Relaxed crystal structures

Hf10Ta6C15 (Im-3m), relaxed in r2SCAN:
{"group": "Im-3m", "cell": {"a": 9.126}, "sites": [["Hf", "12e", 0.2599, 0, 0], ["Hf", "8c", 0.25, 0.25, 0.25], ["Ta", "12d", 0.25, 0, 0.5], ["C", "24h", 0, 0.2519, 0.2519], ["C", "6b", 0, 0.5, 0.5]]}

Hf10Ta6C15 (Im-3m), relaxed in PBEsol:
{"group": "Im-3m", "cell": {"a": 9.069}, "sites": [["Hf", "12e", 0.2595, 0, 0], ["Hf", "8c", 0.25, 0.25, 0.25], ["Ta", "12d", 0.25, 0, 0.5], ["C", "24h", 0, 0.2518, 0.2518], ["C", "6b", 0, 0.5, 0.5]]}

Hf2Ta4C5 (C2/m), relaxed in r2SCAN:
{"group": "C2/m", "cell": {"a": 5.49, "b": 9.606, "c": 5.488, "beta": 108.73}, "sites": [["Hf", "4i", 0.2444, 0, 0.2568], ["Ta", "8j", 0.2625, 0.3242, 0.2535], ["C", "2c", 0, 0, 0.5], ["C", "4h", 0, 0.6709, 0.5], ["C", "4g", 0, 0.1699, 0]]}

Ti2Ta4C5 (C2/m), relaxed in r2SCAN:
{"group": "C2/m", "cell": {"a": 5.422, "b": 9.296, "c": 5.417, "beta": 109.46}, "sites": [["Ti", "4i", 0.2368, 0, 0.2648], ["Ta", "8j", 0.2607, 0.3252, 0.2518], ["C", "2c", 0, 0, 0.5], ["C", "4h", 0, 0.6659, 0.5], ["C", "4g", 0, 0.1639, 0]]}

Hf2Ta4C5 (C2/c), relaxed in r2SCAN:
{"group": "C2/c", "cell": {"a": 5.484, "b": 9.642, "c": 10.584, "beta": 100.89}, "sites": [["Hf", "8f", 0.1184, 0.5821, 0.1272], ["Ta", "8f", 0.1403, 0.2617, 0.1231], ["Ta", "8f", 0.1357, 0.9062, 0.1155], ["C", "8f", 0.2478, 0.0849, 1.0004], ["C", "4d", 0.25, 0.25, 0.5], ["C", "4e", 0, 0.4139, 0.25], ["C", "4e", 0, 0.755, 0.25]]}

Ti3Ta3C5 (Cm), relaxed in r2SCAN:
{"group": "Cm", "cell": {"a": 5.403, "b": 9.311, "c": 5.375, "beta": 109.64}, "sites": [["Ti", "2a", 0.237, 0, 0.263], ["Ti", "4b", 0.2665, 0.3225, 0.2508], ["Ta", "2a", 0.7643, 0, 0.7325], ["Ta", "4b", 0.7436, 0.6748, 0.7459], ["C", "2a", -0.0011, 0, 0.4922], ["C", "4b", 0.0028, 0.6672, 0.493], ["C", "4b", 0.0047, 0.1668, 0.0017]]}

Zr2Ta4C5 (C2/m), relaxed in r2SCAN:
{"group": "C2/m", "cell": {"a": 5.51, "b": 9.678, "c": 5.507, "beta": 108.43}, "sites": [["Zr", "4i", 0.246, 0, 0.2551], ["Ta", "8j", 0.2647, 0.3238, 0.2545], ["C", "2c", 0, 0, 0.5], ["C", "4h", 0, 0.6732, 0.5], ["C", "4g", 0, 0.1727, 0]]}

Hf4Ta8CuC10 (P2/m), relaxed in r2SCAN:
{"group": "P2/m", "cell": {"a": 5.565, "b": 9.766, "c": 5.543, "beta": 109.21}, "sites": [["Hf", "2m", 0.2411, 0, 0.257], ["Hf", "2n", 0.7347, 0.5, 0.2689], ["Ta", "4o", 0.2669, 0.3156, 0.254], ["Ta", "4o", 0.7641, 0.8257, 0.2555], ["C", "1c", 0, 0, 0.5], ["C", "1h", 0.5, 0.5, 0.5], ["C", "2k", 0, 0.6736, 0.5], ["C", "2l", 0.5, 0.1645, 0.5], ["C", "2i", 0, 0.1666, 0], ["C", "2j", 0.5, 0.6729, 0], ["Cu", "1b", 0, 0.5, 0]]}

Hf2Ta4C5 (R-3m), relaxed in r2SCAN:
{"group": "R-3m", "cell": {"a": 3.181, "c": 46.356}, "sites": [["Hf", "6c", 0, 0, 0.0847], ["Ta", "6c", 0, 0, 0.361], ["Ta", "6c", 0, 0, 0.8073], ["C", "3a", 0, 0, 0], ["C", "6c", 0, 0, 0.7216], ["C", "6c", 0, 0, 0.4482]]}

Hf2Ta4C5 (C2), relaxed in r2SCAN:
{"group": "C2", "cell": {"a": 5.542, "b": 9.524, "c": 5.539, "beta": 110.05}, "sites": [["Hf", "4c", 0.2552, 0.328, 0.2489], ["Ta", "4c", 0.2595, 0.679, 0.2528], ["Ta", "4c", 0.233, 0.0007, 0.2676], ["C", "2b", 0, 0.005, 0.5], ["C", "2b", 0, 0.667, 0.5], ["C", "2b", 0, 0.3349, 0.5], ["C", "2a", 0, 0.1642, 0], ["C", "2a", 0, 0.8361, 0]]}
